Relaxed surfaces of MgPd3O6 (Cmmm)

Miller indices refer to the conventional cell with roughly a = 7.0 Å, b = 9.9 Å, c = 3.1 Å. A slab's termination, or an adsorbate's site, needn't be the most stable one. Unless it was free, the lattice is the bulk crystal's, which may come from another functional.

A (021) slab (4 Mg, 24 O and 12 Pd atoms), relaxed in r2SCAN+rVV10:
40
Lattice="6.8192 0 0 -3.1553 6.0453 0 0 0 23.5577" pbc="T T F"
O -0.134 1.831 7.116
O 1.978 5.317 7.116
O 3.736 1.869 7.355
Pd 6.792 0.017 7.797
Pd -1.483 2.931 7.871
Mg 1.982 2.932 7.926
Pd 0.379 6.004 7.871
O 0.176 4.026 8.357
O 1.693 0.727 8.482
O 3.803 4.208 8.482
O 3.712 0.115 9.841
O 5.279 2.702 9.841
O 2.212 2.792 9.973
Pd 5.407 0.856 10.433
Pd 1.981 0.856 10.459
Mg 0.431 3.872 10.455
Pd 3.822 3.893 10.459
O -1.373 4.965 10.987
O 0.254 1.591 11.111
O 2.371 5.084 11.111
O 2.286 1.003 12.446
O 3.832 3.555 12.446
O 0.757 3.674 12.571
Pd 0.558 1.738 13.098
Pd 3.952 1.738 13.125
Pd 2.382 4.746 13.098
Mg -1.046 4.767 13.103
O -2.828 5.847 13.585
O -1.172 2.478 13.717
O 0.925 5.937 13.717
O 0.847 1.867 15.075
O 2.401 4.431 15.075
O -0.791 4.613 15.201
Mg -2.597 5.707 15.632
Pd -0.995 2.635 15.687
Pd 0.868 5.708 15.687
Pd 2.567 2.577 15.76
O 5.623 0.725 16.203
O 2.674 0.762 16.442
O 4.226 3.322 16.442
